Relaxed structures from a DFT study of an O vacancy near the interface of amorphous Al2O3 on SnO(001)

They can include metastable forms and reference structures, such as a clean host or a free molecule. Learned potentials proposed many of the starting structures, and made any amorphous part.

A reaction's end (Al50HO122Sn48, charge +1), relaxed in r2SCAN+rVV10:
221
Lattice="10.7281 0 0 0 10.7281 0 0 0 28.4067" pbc="T T T"
Sn 10.053 4.736 1.647
Sn 7.229 1.943 1.673
Sn 1.9 1.998 1.717
Sn 4.632 4.58 1.675
Sn 7.195 7.357 1.653
Sn 9.781 10.111 1.66
Sn 1.868 7.409 1.843
Sn 4.372 9.95 1.863
O 8.695 3.37 2.727
O 5.78 0.549 2.804
O 0.432 0.731 2.815
O 5.975 5.918 2.839
O 3.286 5.978 2.791
O 8.657 6.056 2.779
O 0.388 8.791 2.824
O 6.009 3.229 2.93
O 3.332 3.297 2.943
O 0.641 3.413 2.903
O 5.756 8.592 2.876
O 8.444 8.738 2.863
O 3.093 0.625 3.016
O 8.452 0.709 2.997
O 0.618 6.103 2.958
O 3.064 8.632 3.164
Sn 7.353 4.644 3.942
Sn 9.915 2.062 3.982
Sn 1.969 4.672 4.029
Sn 9.857 7.409 3.982
Sn 7.135 10.02 4.018
Sn 4.588 1.941 4.052
Sn 4.568 7.229 4.051
Sn 1.684 10.082 4.083
Sn 1.936 1.917 6.522
Sn 7.304 1.895 6.526
Sn 4.678 4.548 6.505
Sn 10.036 4.634 6.519
Sn 1.869 7.292 6.512
Sn 7.231 7.288 6.537
Sn 4.476 9.905 6.538
Sn 9.82 9.999 6.528
O 5.872 0.514 7.588
O 0.499 0.608 7.621
O 3.303 5.91 7.591
O 0.428 8.661 7.632
O 3.367 3.22 7.692
O 6.05 3.21 7.727
O 0.674 3.291 7.683
O 8.731 3.283 7.679
O 5.976 5.886 7.723
O 0.619 5.983 7.739
O 8.648 5.959 7.679
O 5.785 8.561 7.691
O 8.481 8.646 7.746
O 3.178 0.532 7.759
O 8.547 0.61 7.821
O 3.114 8.57 7.795
Sn 4.635 1.856 8.815
Sn 9.988 1.94 8.82
Sn 2.009 4.607 8.794
Sn 7.358 4.583 8.808
Sn 4.55 7.205 8.816
Sn 9.922 7.306 8.822
Sn 1.776 9.95 8.806
Sn 7.151 9.97 8.858
Sn 1.899 1.653 11.197
Sn 10.234 4.464 11.186
Sn 1.961 7.251 11.307
Sn 7.167 7.26 11.274
Sn 9.742 9.963 11.291
Sn 7.269 1.988 11.453
Sn 4.857 4.516 11.463
Sn 4.497 9.974 11.455
O 0.454 0.545 12.285
O 1.151 3.276 12.255
O 8.672 5.836 12.258
O 9.132 3.14 12.427
O 3.305 5.848 12.442
O 0.365 8.57 12.381
O 0.618 5.902 12.468
O 5.993 5.938 12.538
O 8.446 8.508 12.548
O 5.797 8.623 12.507
O 8.526 0.479 12.722
O 5.812 0.597 12.679
O 3.086 8.591 12.651
O 3.1 0.631 12.764
Sn 9.865 7.164 13.35
O 4.259 3.361 13.453
Sn 7.507 4.412 13.456
Sn 1.984 4.604 13.619
Sn 10.04 1.746 13.709
Sn 4.552 7.234 13.737
Sn 1.665 9.864 13.716
Sn 7.18 9.872 13.756
Sn 4.488 1.341 14.184
H 4.544 3.876 14.228
O 10.447 4.578 15.6
Al 10.357 6.545 15.884
O 1.467 6.273 16.053
O 3.036 8.823 16.358
Al 1.316 4.545 16.547
O 0.061 8.224 16.628
O 2.553 3.467 16.945
O 8.897 6.072 16.896
Al 1.841 7.741 16.945
Al 9.476 4.394 17.076
O 8.836 0.061 17.27
O 0.506 1.637 17.275
O 8.576 2.976 17.527
Al 3.82 9.804 17.544
O 5.752 4.041 17.626
Al 9.819 9.308 17.616
O 3.347 0.723 17.836
Al 2.135 2.01 17.78
Al 9.642 1.534 17.858
O 8.26 8.55 17.933
O 5.597 9.412 17.938
O 0.231 4.707 18.04
Al 7.279 10.224 18.151
Al 6.908 2.98 18.341
O 4.294 6.71 18.447
Al 8.303 6.86 18.364
O 1.659 7.12 18.627
O 6.649 1.239 18.658
O 6.695 6.642 18.872
Al 5.474 7.912 18.944
Al 5.687 5.143 18.987
O 2.979 9.335 19.049
O 10.651 9.447 19.187
Al 0.441 5.925 19.359
O 9.521 1.264 19.574
O 2.151 1.957 19.636
O 9.399 6.197 19.567
Al 3.183 6.174 19.672
Al 2.956 0.286 19.796
O 7.036 4.087 19.762
Al 1.523 8.588 19.912
O 7.622 10.127 19.935
O 1.845 5.018 20.147
Al 6.373 0.791 20.437
O 4.522 5.165 20.402
Al 9.475 10.091 20.432
O 4.507 0.593 20.618
O 5.621 8.407 20.673
Al 2.04 3.317 20.779
O 0.485 7.29 20.76
O 2.934 7.378 21.002
Al 9.922 2.047 21.051
O 1.84 10.014 21.06
Al 9.349 6.697 21.347
O 8.877 8.484 21.283
O 6.187 2.312 21.385
Al 7.188 3.902 21.542
Al 7.162 9.015 21.512
O 0.517 3.072 21.569
O 10.001 0.419 21.804
O 3.507 3.18 21.768
O 8.789 3.171 21.805
Al 4.568 1.804 21.938
O 7.797 5.821 21.866
Al 4.398 7.934 21.889
Al 1.417 6.451 22.071
O 6.801 10.695 22.077
Al 4.282 4.853 22.201
O 10.516 5.603 22.33
O 4.921 6.503 22.711
Al 2.038 9.505 22.725
Al 10.046 3.921 22.913
O 2.564 5.301 22.868
O 3.798 9.229 22.939
O 5.958 4.334 22.981
Al 6.665 6.351 23.126
O 6.84 8.248 23.075
O 1.428 7.871 23.213
Al 10.441 0.591 23.519
O 4.33 1.088 23.528
Al 7.33 0.62 23.593
O 1.305 10.636 23.823
O 10.432 2.31 23.906
O 7.234 2.279 24.101
O 8.892 10.686 24.104
O 9.053 4.416 24.327
Al 4.611 9.987 24.332
O 3.938 3.687 24.613
Al 2.594 4.837 24.604
Al 5.807 3.364 24.651
O 7.087 6.633 24.831
O 6.357 10.407 24.803
Al 1.387 7.462 24.923
Al 6.877 8.445 24.885
Al 3.673 1.845 25.066
O 1.01 4.311 25.171
O 5.078 8.415 25.239
Al 8.328 2.994 25.41
O 2.83 6.449 25.385
O 10.613 6.735 25.454
Al 0.428 2.555 25.554
O 3.54 10.62 25.606
O 2.037 1.848 25.68
Al 10.027 5.039 25.686
Al 1.624 0.017 25.792
O 1.362 8.929 25.8
O 5.233 2.046 25.86
O 6.921 4.032 25.884
Al 9.036 10.607 25.893
O 10.633 0.601 25.961
O 8.417 8.868 26.019
Al 7.007 5.715 26.337
Al 4.263 7.21 26.277
Al 6.26 0.754 26.401
O 7.963 1.195 26.4
O 9.795 3.332 26.435
Al 9.54 7.559 26.671
O 8.713 5.982 26.854
O 5.488 6.231 26.983
O 3.366 8.247 27.412
Al 3.83 10.001 27.354
Al 1.549 8.696 27.585
O 5.464 10.527 27.575
O 2.085 10.414 27.686
O 10.636 8.145 27.894

A reaction's end (Al50HO122Sn48, charge +1), relaxed in r2SCAN+rVV10:
221
Lattice="10.7281 0 0 0 10.7281 0 0 0 28.4067" pbc="T T T"
Sn 7.173 1.968 1.639
Sn 4.624 4.647 1.648
Sn 10.052 4.755 1.608
Sn 7.188 7.384 1.623
Sn 9.747 10.123 1.628
Sn 1.848 2.048 1.685
Sn 1.871 7.466 1.839
Sn 4.332 10.009 1.854
O 8.661 3.375 2.651
O 8.67 6.062 2.738
O 5.718 0.599 2.82
O 0.371 0.765 2.775
O 5.987 5.965 2.836
O 3.3 6.053 2.777
O 5.739 8.639 2.826
O 0.371 8.825 2.81
O 8.393 0.715 2.945
O 5.976 3.277 2.905
O 0.604 3.446 2.911
O 3.297 3.367 2.882
O 0.631 6.139 2.924
O 8.428 8.744 2.85
O 3.03 0.697 2.987
O 3.049 8.708 3.164
Sn 9.857 2.085 3.939
Sn 7.355 4.665 3.905
Sn 4.534 2.011 4.026
Sn 1.958 4.721 4.005
Sn 4.57 7.29 4.036
Sn 9.847 7.424 3.955
Sn 7.101 10.041 3.992
Sn 1.641 10.141 4.062
Sn 7.204 1.905 6.474
Sn 1.889 1.995 6.47
Sn 4.683 4.631 6.489
Sn 10.039 4.676 6.465
Sn 7.213 7.295 6.509
Sn 1.859 7.365 6.513
Sn 4.412 9.982 6.522
Sn 9.758 9.987 6.477
O 0.404 0.656 7.534
O 8.695 3.269 7.517
O 5.77 0.558 7.635
O 3.324 3.324 7.609
O 3.318 6.004 7.584
O 8.681 5.958 7.621
O 5.757 8.612 7.615
O 0.388 8.7 7.623
O 3.082 0.643 7.719
O 8.445 0.592 7.743
O 6.005 3.245 7.706
O 0.645 3.337 7.705
O 0.646 6.024 7.736
O 8.443 8.638 7.724
O 6 5.933 7.755
O 3.083 8.677 7.794
Sn 9.914 1.951 8.685
Sn 4.553 1.944 8.805
Sn 7.378 4.574 8.776
Sn 2.009 4.661 8.764
Sn 4.541 7.3 8.795
Sn 9.893 7.329 8.797
Sn 1.708 10.048 8.795
Sn 7.094 9.983 8.835
H 9.516 2.26 11.032
Sn 4.618 4.683 11.214
Sn 10.248 4.655 11.175
Sn 7.054 7.214 11.3
Sn 1.932 1.855 11.383
Sn 1.877 7.438 11.355
Sn 9.707 9.953 11.36
Sn 6.966 1.908 11.541
Sn 4.327 9.967 11.548
O 9.122 2.764 11.788
O 3.306 6.008 12.304
O 0.352 0.607 12.395
O 8.761 5.574 12.437
O 3.637 3.271 12.468
O 0.835 3.351 12.452
O 0.677 6.03 12.469
O 5.699 8.516 12.463
O 0.283 8.646 12.503
O 5.958 5.78 12.574
O 8.362 8.345 12.581
O 8.362 0.378 12.706
O 5.637 0.461 12.751
O 2.997 8.674 12.8
O 2.976 0.674 12.88
Sn 9.841 7.124 13.421
Sn 9.871 1.85 13.611
Sn 2.123 4.598 13.565
Sn 7.276 4.502 13.672
Sn 4.471 7.215 13.769
Sn 7.062 9.789 13.778
Sn 4.458 1.876 13.913
Sn 1.583 9.992 13.857
O 10.509 4.545 15.62
Al 10.412 6.505 15.918
O 1.522 6.242 16.078
O 3.082 8.79 16.363
Al 1.371 4.52 16.566
O 0.111 8.186 16.655
O 2.589 3.424 16.949
O 8.95 6.027 16.923
Al 1.894 7.709 16.967
Al 9.534 4.351 17.093
O 8.875 0.018 17.279
O 0.545 1.583 17.265
O 8.624 2.937 17.539
O 5.799 4.006 17.647
Al 9.861 9.267 17.634
Al 3.863 9.767 17.557
O 3.396 0.688 17.831
Al 2.175 1.964 17.775
Al 9.684 1.491 17.864
O 8.302 8.508 17.951
O 5.639 9.376 17.953
O 0.283 4.669 18.062
Al 7.322 10.186 18.167
Al 6.955 2.943 18.354
Al 8.347 6.817 18.384
O 4.331 6.687 18.459
O 1.702 7.086 18.649
O 6.694 1.202 18.672
O 6.737 6.603 18.891
Al 5.736 5.102 19.008
Al 5.52 7.875 18.959
O 3.008 9.306 19.054
O 10.69 9.409 19.205
Al 0.484 5.889 19.379
O 9.568 1.226 19.582
O 2.188 1.917 19.636
O 9.443 6.158 19.588
Al 3.226 6.143 19.686
Al 2.993 0.252 19.807
O 7.085 4.048 19.781
Al 1.562 8.553 19.928
O 7.665 10.091 19.95
O 1.89 4.985 20.165
Al 6.413 0.756 20.45
O 4.566 5.134 20.415
Al 9.516 10.054 20.447
O 4.545 0.559 20.628
O 5.662 8.373 20.686
Al 2.08 3.279 20.781
O 0.525 7.255 20.779
O 2.976 7.346 21.017
Al 9.963 2.011 21.059
O 1.881 9.98 21.074
O 8.918 8.447 21.301
O 6.226 2.275 21.4
Al 9.391 6.66 21.366
Al 7.203 8.98 21.526
O 0.558 3.036 21.573
Al 7.229 3.864 21.56
O 10.041 0.386 21.816
O 3.546 3.145 21.774
O 8.83 3.13 21.821
Al 4.606 1.77 21.949
O 7.838 5.784 21.884
Al 4.44 7.901 21.903
Al 1.459 6.415 22.086
O 6.838 10.66 22.089
Al 4.32 4.818 22.213
O 10.558 5.565 22.347
O 4.96 6.468 22.724
Al 2.078 9.469 22.738
Al 10.087 3.883 22.926
O 2.605 5.266 22.885
O 5.995 4.298 22.995
O 3.838 9.196 22.951
Al 6.703 6.316 23.139
O 6.876 8.213 23.087
O 1.469 7.835 23.228
Al 10.48 0.559 23.531
O 4.368 1.056 23.54
Al 7.367 0.587 23.604
O 1.343 10.601 23.835
O 10.477 2.278 23.917
O 7.27 2.245 24.115
O 8.93 10.656 24.114
O 9.091 4.38 24.34
Al 4.649 9.954 24.344
O 3.976 3.652 24.628
Al 2.632 4.804 24.621
Al 5.843 3.329 24.665
O 7.124 6.599 24.843
O 6.395 10.374 24.813
Al 1.424 7.428 24.938
Al 6.912 8.412 24.895
Al 3.71 1.81 25.078
O 1.048 4.279 25.189
O 5.114 8.382 25.249
Al 8.364 2.96 25.424
O 2.867 6.416 25.402
O 10.648 6.701 25.466
Al 0.466 2.522 25.568
O 3.577 10.588 25.618
O 2.075 1.815 25.692
Al 10.065 5.005 25.698
O 1.398 8.895 25.814
Al 1.659 10.712 25.803
O 5.269 2.01 25.875
O 6.956 3.998 25.897
Al 9.073 10.574 25.904
O 10.669 0.569 25.969
O 8.45 8.836 26.025
Al 7.042 5.682 26.347
Al 4.299 7.182 26.291
Al 6.297 0.718 26.413
O 8.001 1.161 26.414
O 9.831 3.298 26.449
Al 9.571 7.527 26.677
O 8.747 5.949 26.867
O 5.524 6.2 26.996
O 3.403 8.219 27.425
Al 3.863 9.972 27.367
Al 1.579 8.669 27.601
O 5.505 10.483 27.583
O 2.114 10.389 27.689
O 10.658 8.124 27.9

A reaction's end (Al50HO122Sn48, charge +1), relaxed in r2SCAN+rVV10:
221
Lattice="10.7281 0 0 0 10.7281 0 0 0 28.4067" pbc="T T T"
Sn 10.075 4.75 1.636
Sn 7.2 7.389 1.647
Sn 1.898 2.024 1.71
Sn 7.226 1.975 1.662
Sn 4.65 4.633 1.669
Sn 9.776 10.12 1.653
Sn 1.875 7.439 1.85
Sn 4.361 9.998 1.863
O 8.708 3.384 2.707
O 5.767 0.598 2.808
O 0.422 0.744 2.799
O 3.306 6.026 2.794
O 8.677 6.071 2.75
O 0.382 8.804 2.829
O 3.344 3.344 2.914
O 6.022 3.278 2.922
O 0.652 3.424 2.915
O 5.994 5.967 2.853
O 5.753 8.642 2.862
O 8.439 8.752 2.872
O 3.081 0.672 3.024
O 8.441 0.724 2.977
O 0.638 6.116 2.958
O 3.059 8.677 3.164
Sn 7.376 4.674 3.932
Sn 4.587 1.995 4.045
Sn 9.912 2.076 3.969
Sn 1.987 4.698 4.026
Sn 9.859 7.419 3.978
Sn 7.128 10.051 4.01
Sn 4.577 7.279 4.052
Sn 1.676 10.114 4.082
Sn 7.287 1.938 6.496
Sn 1.936 1.953 6.507
Sn 4.702 4.625 6.529
Sn 10.074 4.651 6.498
Sn 1.879 7.32 6.532
Sn 7.233 7.316 6.533
Sn 4.455 9.972 6.524
Sn 9.818 10 6.509
O 0.484 0.615 7.593
O 5.842 0.589 7.581
O 8.753 3.294 7.622
O 3.329 5.969 7.64
O 8.68 5.968 7.636
O 0.422 8.668 7.645
O 0.693 3.303 7.695
O 3.374 3.28 7.659
O 6.066 3.273 7.734
O 5.781 8.635 7.656
O 3.158 0.6 7.766
O 8.531 0.619 7.756
O 0.648 5.987 7.755
O 6.009 5.957 7.785
O 3.109 8.64 7.782
O 8.47 8.652 7.75
Sn 4.613 1.921 8.813
Sn 9.979 1.95 8.781
Sn 2.028 4.624 8.809
Sn 7.407 4.609 8.787
Sn 4.559 7.297 8.839
Sn 9.922 7.315 8.819
Sn 1.763 9.995 8.809
Sn 7.133 10.009 8.818
Sn 7.554 2.102 11.072
Sn 10.207 4.55 11.169
Sn 1.827 1.692 11.309
Sn 1.944 7.243 11.319
Sn 7.121 7.298 11.326
Sn 9.671 9.932 11.264
Sn 4.76 4.479 11.387
Sn 4.32 9.963 11.596
O 0.282 0.529 12.298
O 8.979 3.16 12.264
O 8.663 5.82 12.265
O 3.302 5.899 12.426
O 0.347 8.533 12.357
O 8.269 0.475 12.452
O 0.865 3.177 12.479
O 0.636 5.877 12.452
H 5.891 1.452 12.573
O 5.976 5.972 12.574
O 8.446 8.492 12.602
O 5.773 8.727 12.588
O 3.038 8.583 12.719
O 3.717 3.23 12.774
O 2.861 0.55 12.877
O 5.494 0.69 13.056
Sn 7.368 4.413 13.405
Sn 9.874 7.132 13.359
Sn 10.033 1.916 13.633
Sn 2.114 4.53 13.607
Sn 4.526 7.2 13.785
Sn 1.514 9.81 13.775
Sn 7.199 9.922 13.775
Sn 3.991 1.762 14.251
O 10.442 4.548 15.601
Al 10.356 6.514 15.891
O 1.463 6.256 16.058
O 3.017 8.815 16.367
Al 1.32 4.526 16.531
O 0.048 8.191 16.646
O 8.887 6.041 16.896
O 2.539 3.442 16.963
Al 1.832 7.72 16.954
Al 9.48 4.367 17.083
O 8.828 0.035 17.283
O 0.499 1.603 17.272
O 8.574 2.953 17.538
O 5.748 4.018 17.644
Al 9.809 9.281 17.628
Al 3.809 9.781 17.561
O 3.341 0.702 17.847
Al 2.123 1.985 17.794
Al 9.636 1.508 17.863
O 8.249 8.523 17.941
O 5.589 9.391 17.946
O 0.234 4.693 18.036
Al 7.272 10.202 18.162
Al 6.907 2.959 18.353
Al 8.298 6.832 18.366
O 4.287 6.698 18.455
O 1.655 7.102 18.638
O 6.644 1.218 18.669
O 6.691 6.618 18.882
Al 5.686 5.119 19.002
Al 5.473 7.891 18.954
O 2.972 9.316 19.064
O 10.644 9.425 19.196
Al 0.438 5.903 19.361
O 9.52 1.244 19.582
O 2.139 1.932 19.648
O 9.397 6.175 19.571
Al 3.178 6.156 19.68
Al 2.948 0.265 19.812
O 7.036 4.066 19.776
Al 1.515 8.567 19.922
O 7.618 10.106 19.945
O 1.841 4.998 20.154
Al 6.368 0.771 20.448
O 4.518 5.149 20.412
Al 9.471 10.072 20.441
O 4.501 0.575 20.63
O 5.617 8.388 20.682
Al 2.034 3.298 20.787
O 0.478 7.268 20.768
O 2.928 7.358 21.013
Al 9.918 2.029 21.059
O 1.831 9.994 21.072
O 8.874 8.464 21.292
O 6.183 2.292 21.396
Al 9.346 6.677 21.353
Al 7.159 8.996 21.521
O 0.512 3.054 21.578
Al 7.185 3.882 21.555
O 9.996 0.402 21.813
O 8.785 3.149 21.817
O 3.502 3.163 21.775
Al 4.563 1.787 21.948
O 7.793 5.802 21.876
Al 4.393 7.916 21.897
Al 1.412 6.432 22.08
O 6.797 10.676 22.086
Al 4.277 4.835 22.211
O 10.511 5.583 22.34
O 4.917 6.486 22.72
Al 2.032 9.485 22.736
Al 10.043 3.902 22.923
O 2.559 5.283 22.879
O 3.793 9.211 22.948
O 5.953 4.316 22.991
Al 6.662 6.334 23.134
O 6.836 8.23 23.084
O 1.423 7.851 23.223
Al 10.438 0.574 23.527
O 4.325 1.071 23.538
Al 7.326 0.603 23.601
O 1.3 10.617 23.833
O 10.429 2.293 23.917
O 7.229 2.261 24.111
O 8.889 10.67 24.113
O 9.049 4.398 24.338
Al 4.607 9.97 24.34
O 3.934 3.67 24.623
Al 2.59 4.82 24.615
Al 5.802 3.347 24.661
O 7.084 6.616 24.839
O 6.354 10.391 24.81
Al 1.382 7.444 24.934
Al 6.873 8.429 24.893
Al 3.669 1.828 25.075
O 1.006 4.294 25.183
O 5.074 8.399 25.246
Al 8.324 2.976 25.42
O 2.826 6.433 25.397
O 10.608 6.717 25.464
Al 0.424 2.538 25.565
O 3.537 10.603 25.615
O 2.033 1.831 25.689
Al 10.024 5.021 25.696
Al 1.619 0 25.802
O 1.36 8.911 25.811
O 5.228 2.029 25.87
O 6.916 4.015 25.893
Al 9.033 10.59 25.903
O 10.629 0.584 25.972
O 8.413 8.852 26.027
Al 7.003 5.699 26.345
Al 4.26 7.196 26.286
Al 6.257 0.737 26.407
O 7.96 1.178 26.41
O 9.79 3.315 26.446
Al 9.535 7.542 26.68
O 8.708 5.965 26.865
O 5.485 6.217 26.992
O 3.366 8.234 27.422
Al 3.826 9.987 27.363
Al 1.545 8.681 27.597
O 5.464 10.506 27.58
O 2.08 10.4 27.692
O 10.63 8.13 27.903

A reaction's end (Al50HO122Sn48, charge +1), relaxed in r2SCAN+rVV10:
221
Lattice="10.7281 0 0 0 10.7281 0 0 0 28.4067" pbc="T T T"
Sn 9.971 4.736 1.644
Sn 1.775 2.01 1.712
Sn 7.105 1.957 1.673
Sn 4.55 4.598 1.674
Sn 7.154 7.371 1.651
Sn 9.713 10.112 1.656
Sn 1.836 7.422 1.846
Sn 4.307 9.964 1.871
O 8.572 3.375 2.705
O 5.673 0.569 2.846
O 0.319 0.737 2.837
O 5.927 5.935 2.822
O 3.242 5.994 2.814
O 8.61 6.061 2.79
O 0.354 8.797 2.815
O 5.887 3.25 2.949
O 3.208 3.31 2.913
O 0.516 3.419 2.932
O 0.574 6.112 2.937
O 5.721 8.609 2.873
O 8.409 8.745 2.878
O 2.981 0.637 2.983
O 8.344 0.711 2.96
O 3.03 8.652 3.176
Sn 7.272 4.655 3.938
Sn 9.789 2.068 3.98
Sn 1.883 4.683 4.03
Sn 9.816 7.414 3.98
Sn 7.068 10.029 4.021
Sn 4.46 1.961 4.052
Sn 4.527 7.245 4.055
Sn 1.61 10.094 4.082
Sn 1.78 1.939 6.525
Sn 7.146 1.911 6.504
Sn 4.579 4.555 6.51
Sn 9.949 4.65 6.506
Sn 1.811 7.308 6.53
Sn 7.18 7.294 6.522
Sn 4.375 9.915 6.527
Sn 9.736 10.006 6.535
O 5.723 0.522 7.61
O 8.592 3.29 7.595
O 3.238 5.914 7.614
O 0.373 8.673 7.646
O 3.033 0.548 7.697
O 0.348 0.635 7.662
O 3.215 3.235 7.674
O 0.532 3.311 7.748
O 5.923 5.898 7.692
O 0.568 5.991 7.748
O 8.606 5.979 7.652
O 5.743 8.58 7.683
O 8.389 0.619 7.766
O 5.904 3.207 7.759
O 3.068 8.588 7.809
O 8.42 8.661 7.761
Sn 4.475 1.861 8.812
Sn 9.818 1.963 8.806
Sn 1.906 4.615 8.803
Sn 7.275 4.588 8.794
Sn 4.498 7.222 8.809
Sn 9.856 7.314 8.826
Sn 1.694 9.979 8.825
Sn 7.05 9.971 8.829
Sn 4.547 4.603 11.184
Sn 1.835 1.786 11.298
Sn 10.01 4.502 11.272
Sn 7.121 7.149 11.343
Sn 1.863 7.299 11.312
Sn 9.719 9.966 11.309
Sn 7.147 1.802 11.471
Sn 4.364 9.813 11.464
O 3.281 5.9 12.3
O 0.33 0.568 12.361
O 3.509 3.169 12.411
O 8.686 3.199 12.435
O 8.645 5.873 12.422
O 0.352 8.607 12.407
O 0.684 3.215 12.474
O 5.988 5.587 12.463
O 0.613 5.927 12.46
O 5.734 8.405 12.549
O 5.685 0.397 12.567
O 2.996 0.509 12.646
O 8.374 0.481 12.619
O 8.43 8.52 12.575
O 3.027 8.533 12.764
H 6.193 2.895 12.912
Sn 9.89 7.216 13.405
Sn 2.034 4.505 13.539
Sn 9.93 1.884 13.678
Sn 7.385 4.505 13.692
Sn 7.081 9.821 13.732
Sn 4.419 1.757 13.772
Sn 4.435 7.133 13.766
Sn 1.625 9.93 13.758
O 10.509 4.574 15.599
Al 10.431 6.538 15.905
O 1.54 6.264 16.05
O 3.118 8.799 16.355
Al 1.385 4.542 16.545
O 0.135 8.208 16.652
O 8.957 6.058 16.899
O 2.608 3.462 16.959
Al 1.92 7.724 16.953
Al 9.545 4.382 17.084
O 8.897 0.045 17.277
O 0.567 1.621 17.269
O 8.641 2.967 17.536
Al 3.883 9.791 17.546
O 5.825 4.038 17.638
Al 9.883 9.294 17.627
O 3.412 0.71 17.829
Al 2.198 1.996 17.773
Al 9.704 1.52 17.858
O 8.322 8.535 17.938
O 5.659 9.401 17.947
O 0.296 4.708 18.037
Al 7.341 10.213 18.159
Al 6.972 2.97 18.35
Al 8.363 6.845 18.371
O 4.353 6.705 18.454
O 1.724 7.104 18.635
O 6.712 1.228 18.667
O 6.757 6.632 18.886
Al 5.753 5.13 19.001
Al 5.536 7.901 18.954
O 3.028 9.327 19.045
O 10.708 9.432 19.199
Al 0.501 5.914 19.366
O 9.585 1.25 19.576
O 2.208 1.941 19.634
O 9.458 6.179 19.573
Al 3.242 6.162 19.676
Al 3.011 0.274 19.797
O 7.098 4.073 19.777
Al 1.581 8.575 19.918
O 7.681 10.113 19.944
O 1.902 5.005 20.156
Al 6.429 0.778 20.444
O 4.58 5.154 20.408
Al 9.532 10.076 20.44
O 4.562 0.58 20.622
O 5.676 8.397 20.681
Al 2.095 3.301 20.778
O 0.541 7.276 20.764
O 2.99 7.367 21.007
Al 9.978 2.032 21.055
O 1.899 10.001 21.065
O 8.932 8.468 21.292
O 6.241 2.297 21.395
Al 9.403 6.68 21.354
Al 7.218 9.002 21.521
O 0.573 3.057 21.57
Al 7.243 3.886 21.555
O 10.054 0.406 21.811
O 3.561 3.167 21.771
O 8.844 3.153 21.814
Al 4.62 1.79 21.943
O 7.852 5.806 21.877
Al 4.453 7.923 21.896
Al 1.473 6.436 22.075
O 6.853 10.681 22.084
Al 4.335 4.84 22.206
O 10.571 5.588 22.337
O 4.974 6.49 22.716
Al 2.091 9.491 22.73
Al 10.101 3.906 22.919
O 2.619 5.288 22.876
O 3.85 9.216 22.946
O 6.01 4.321 22.99
Al 6.717 6.337 23.133
O 6.892 8.235 23.083
O 1.481 7.857 23.217
Al 10.491 0.579 23.526
O 4.38 1.076 23.534
Al 7.377 0.607 23.601
O 1.355 10.622 23.828
O 10.487 2.299 23.911
O 7.283 2.266 24.111
O 8.94 10.677 24.11
O 9.102 4.402 24.332
Al 4.66 9.974 24.34
O 3.988 3.673 24.622
Al 2.644 4.824 24.611
Al 5.855 3.35 24.66
O 7.132 6.62 24.839
O 6.405 10.394 24.811
Al 1.435 7.449 24.927
Al 6.923 8.433 24.892
Al 3.722 1.831 25.072
O 1.059 4.3 25.178
O 5.125 8.402 25.248
Al 8.376 2.982 25.417
O 2.878 6.437 25.393
O 10.66 6.723 25.459
Al 0.477 2.544 25.56
O 3.587 10.607 25.612
O 2.086 1.836 25.685
Al 10.075 5.027 25.69
Al 1.671 0.005 25.795
O 1.408 8.916 25.804
O 5.281 2.031 25.869
O 6.968 4.019 25.892
Al 9.083 10.595 25.9
O 10.68 0.59 25.963
O 8.461 8.857 26.021
Al 7.052 5.703 26.344
Al 4.308 7.199 26.287
Al 6.305 0.738 26.414
O 8.01 1.18 26.413
O 9.843 3.32 26.441
Al 9.583 7.548 26.671
O 8.758 5.971 26.859
O 5.534 6.218 26.993
O 3.407 8.234 27.421
Al 3.872 9.988 27.361
Al 1.587 8.689 27.589
O 5.507 10.508 27.585
O 2.125 10.406 27.684
O 10.67 8.146 27.895
